Relaxed structures: Fm-3m Ag(100) on R-3m LaCuO2(11-20)

9 cells of Ag(100) on 2 of LaCuO2(11-20), with [013] along [1-100]; the film is strained by +3.4% and −3.5% in the plane and +0.2% along its normal. The learned potential PET-MAD placed the film on the substrate, for up to three pairs of terminations. DFT then relaxed up to 6 Å on each side of the interface, with the rest of the substrate held and the rest of the film rigid, and the same atoms of each slab alone.

The interface (54 Ag, 20 Cu, 20 La and 40 O atoms), relaxed in r2SCAN+rVV10:
134
Lattice="-2.4254 6.178 0 -9.6824 -6.178 0 0 0 43.2" pbc="T T F"
La -10.89 -3.089 6.758
O -10.656 -0.858 6.844
O -4.602 -0.858 6.844
O -7.516 0.851 6.85
O -1.462 0.851 6.85
La -7.261 3.089 6.758
Cu -9.087 -0.001 6.909
Cu -3.033 -0.001 6.909
O -6.179 -2.49 8.55
La -6.062 -0.003 8.503
La -0.008 -0.003 8.503
O -2.551 3.688 8.55
O -9.556 -3.694 8.553
Cu -7.867 -3.094 8.582
O -5.927 2.484 8.553
Cu -4.239 3.084 8.582
La -10.892 -3.088 10.512
O -10.765 -0.662 10.481
O -4.711 -0.662 10.481
Cu -9.083 0 10.478
Cu -3.029 0 10.478
O -7.401 0.663 10.486
O -1.347 0.663 10.486
La -7.263 3.09 10.512
O -9.543 -3.747 12.391
Cu -7.868 -3.089 12.391
O -6.193 -2.431 12.391
La -6.054 0 12.391
La 0 0 12.391
O -5.915 2.431 12.391
Cu -4.24 3.089 12.391
O -2.565 3.746 12.391
La -4.841 -3.089 14.307
O -10.756 -0.658 14.307
O -4.702 -0.658 14.307
Cu -9.081 0 14.307
Cu -3.027 0 14.307
O -7.406 0.658 14.307
O -1.352 0.657 14.307
La -1.213 3.089 14.307
O -9.543 -3.747 16.223
Cu -7.868 -3.089 16.223
O -6.193 -2.431 16.223
La -6.054 0 16.223
La 0 0 16.223
O -5.915 2.432 16.223
Cu -4.24 3.089 16.223
O -2.565 3.746 16.223
La -4.841 -3.089 18.139
O -10.756 -0.658 18.139
O -4.702 -0.658 18.139
Cu -9.081 0 18.139
Cu -3.027 0 18.139
O -7.406 0.658 18.139
O -1.352 0.657 18.139
La -1.213 3.089 18.139
La -9.685 -6.166 20.017
O -6.206 -2.444 20.047
La -6.045 -0.013 20.019
O -2.585 3.76 20.047
O -9.557 -3.731 20.071
Cu -7.883 -3.084 20.056
O -5.915 2.417 20.051
Cu -4.251 3.091 20.051
O -4.672 -0.687 21.945
O -10.751 -0.622 21.941
Cu -9.071 -0.027 21.939
Cu -3.015 -0.019 21.959
O -7.398 0.587 21.955
O -1.363 0.663 21.954
La -7.286 3.04 22.035
La -1.26 3.112 22.04
La -9.67 -6.122 23.725
La -6.014 -0.045 23.728
O -5.819 2.253 23.712
O -2.692 3.953 23.741
O -9.56 -3.797 23.845
O -6.285 -2.358 23.759
Cu -4.261 3.109 23.811
Cu -7.915 -3.074 23.945
Ag -6.653 -4.058 26.23
Ag -2.887 0.08 26.172
Ag -5.075 2.125 26.239
Ag -0.963 2.162 26.186
Ag -3.126 4.161 26.223
Ag -4.774 -1.99 26.256
Ag -8.787 -1.932 26.258
Ag -10.839 0.029 26.509
Ag -7.016 0.125 26.574
Ag -0.898 0.1 28.244
Ag -3.01 2.123 28.233
Ag -5.142 4.191 28.248
Ag -8.687 -4.005 28.314
Ag -10.813 -2.041 28.327
Ag -6.763 -2.026 28.336
Ag -4.846 0.05 28.286
Ag -7.065 2.204 28.352
Ag -8.95 0.089 28.464
Ag -2.867 0.072 30.343
Ag -5.007 2.124 30.332
Ag -3.164 4.2 30.332
Ag -6.652 -4.034 30.392
Ag -8.801 -1.986 30.383
Ag -4.736 -1.975 30.372
Ag -10.999 0.085 30.363
Ag -6.878 0.069 30.363
Ag -1.017 2.128 30.361
Ag -8.661 -4.043 32.412
Ag -10.814 -1.983 32.412
Ag -6.778 -1.983 32.412
Ag -8.932 0.076 32.412
Ag -4.896 0.076 32.412
Ag -0.86 0.076 32.412
Ag -7.05 2.135 32.412
Ag -3.014 2.135 32.412
Ag -5.168 4.195 32.412
Ag -6.648 -4.048 34.462
Ag -8.802 -1.988 34.462
Ag -4.766 -1.988 34.462
Ag -10.956 0.071 34.462
Ag -6.92 0.071 34.462
Ag -2.884 0.071 34.462
Ag -5.038 2.13 34.462
Ag -1.002 2.13 34.462
Ag -3.156 4.19 34.462
Ag -8.667 -4.046 36.47
Ag -10.821 -1.987 36.47
Ag -6.785 -1.987 36.47
Ag -8.939 0.073 36.47
Ag -4.903 0.073 36.47
Ag -0.867 0.073 36.47
Ag -7.057 2.132 36.47
Ag -3.021 2.132 36.47
Ag -5.175 4.191 36.47

The slab of R-3m LaCuO2(11-20) alone (20 Cu, 20 La and 40 O atoms), relaxed in r2SCAN+rVV10:
80
Lattice="-2.4254 6.178 0 -9.6824 -6.178 0 0 0 30.24" pbc="T T F"
La -10.89 -3.089 6.612
La -7.261 3.089 6.612
O -10.656 -0.858 6.698
O -4.602 -0.858 6.698
O -7.516 0.851 6.704
O -1.462 0.851 6.704
Cu -9.087 -0.001 6.763
Cu -3.033 -0.001 6.763
O -9.556 -3.694 8.408
Cu -7.867 -3.094 8.436
O -6.179 -2.49 8.404
La -6.062 -0.003 8.357
La -0.008 -0.003 8.357
O -5.927 2.484 8.408
Cu -4.239 3.084 8.436
O -2.551 3.688 8.404
O -10.765 -0.662 10.335
O -4.711 -0.662 10.335
Cu -9.083 0 10.332
Cu -3.029 0 10.332
O -7.401 0.663 10.34
O -1.347 0.663 10.34
La -10.892 -3.088 10.366
La -7.263 3.09 10.366
O -9.543 -3.747 12.245
Cu -7.868 -3.089 12.245
O -6.193 -2.431 12.245
La -6.054 0 12.245
La 0 0 12.245
O -5.915 2.431 12.245
Cu -4.24 3.089 12.245
O -2.565 3.746 12.245
La -4.841 -3.089 14.161
O -10.756 -0.658 14.161
O -4.702 -0.658 14.161
Cu -9.081 0 14.161
Cu -3.027 0 14.161
O -7.406 0.658 14.161
O -1.352 0.657 14.161
La -1.213 3.089 14.161
O -9.543 -3.747 16.077
Cu -7.868 -3.089 16.077
O -6.193 -2.431 16.077
La -6.054 0 16.077
La 0 0 16.077
O -5.915 2.432 16.077
Cu -4.24 3.089 16.077
O -2.565 3.746 16.077
La -4.841 -3.089 17.993
O -10.756 -0.658 17.993
O -4.702 -0.658 17.993
Cu -9.081 0 17.993
Cu -3.027 0 17.993
O -7.406 0.658 17.993
O -1.352 0.657 17.993
La -1.213 3.089 17.993
O -9.558 -3.749 19.919
Cu -7.888 -3.081 19.92
O -6.215 -2.423 19.898
La -12.102 0.001 19.879
La -6.049 0.001 19.879
O -5.929 2.429 19.919
Cu -4.26 3.097 19.921
O -2.586 3.755 19.898
O -10.733 -0.632 21.829
O -4.679 -0.633 21.828
Cu -9.053 -0.034 21.822
Cu -2.999 -0.034 21.821
La -4.889 -3.106 21.899
O -7.383 0.595 21.858
O -1.33 0.596 21.858
La -1.259 3.073 21.899
Cu -7.905 -3.056 23.513
Cu -4.276 3.122 23.513
O -9.469 -3.898 23.566
O -6.342 -2.214 23.55
La -12.047 0.017 23.605
La -5.992 0.018 23.605
O -5.841 2.281 23.566
O -2.713 3.964 23.55

The strained slab of Fm-3m Ag(100) alone (54 Ag atoms), relaxed in r2SCAN+rVV10:
54
Lattice="-2.4254 6.178 0 -9.6824 -6.178 0 0 0 24" pbc="T T F"
Ag -6.646 -4.047 6.919
Ag -8.799 -1.988 6.919
Ag -4.763 -1.988 6.919
Ag -10.953 0.072 6.919
Ag -6.917 0.072 6.919
Ag -2.881 0.072 6.919
Ag -5.035 2.131 6.919
Ag -0.999 2.131 6.919
Ag -3.153 4.19 6.919
Ag -8.662 -4.048 8.928
Ag -10.816 -1.989 8.928
Ag -6.78 -1.989 8.928
Ag -8.934 0.07 8.928
Ag -4.898 0.07 8.928
Ag -0.862 0.07 8.928
Ag -7.052 2.13 8.928
Ag -3.016 2.13 8.928
Ag -5.17 4.189 8.928
Ag -6.642 -4.048 10.977
Ag -8.796 -1.989 10.977
Ag -4.76 -1.989 10.977
Ag -10.95 0.071 10.977
Ag -6.914 0.071 10.977
Ag -2.878 0.071 10.977
Ag -5.032 2.13 10.977
Ag -0.996 2.13 10.977
Ag -3.15 4.189 10.977
Ag -8.658 -4.047 13.023
Ag -10.812 -1.988 13.023
Ag -6.776 -1.988 13.023
Ag -8.93 0.072 13.023
Ag -4.894 0.072 13.023
Ag -0.858 0.072 13.023
Ag -7.048 2.131 13.023
Ag -3.012 2.131 13.023
Ag -5.166 4.19 13.023
Ag -6.646 -4.052 15.072
Ag -8.8 -1.993 15.072
Ag -4.764 -1.993 15.072
Ag -10.954 0.067 15.072
Ag -6.918 0.067 15.072
Ag -2.882 0.067 15.072
Ag -5.036 2.126 15.072
Ag -1 2.126 15.072
Ag -3.153 4.185 15.072
Ag -8.665 -4.05 17.081
Ag -10.819 -1.991 17.081
Ag -6.783 -1.991 17.081
Ag -8.937 0.068 17.081
Ag -4.901 0.068 17.081
Ag -0.865 0.068 17.081
Ag -7.055 2.128 17.081
Ag -3.019 2.128 17.081
Ag -5.173 4.187 17.081
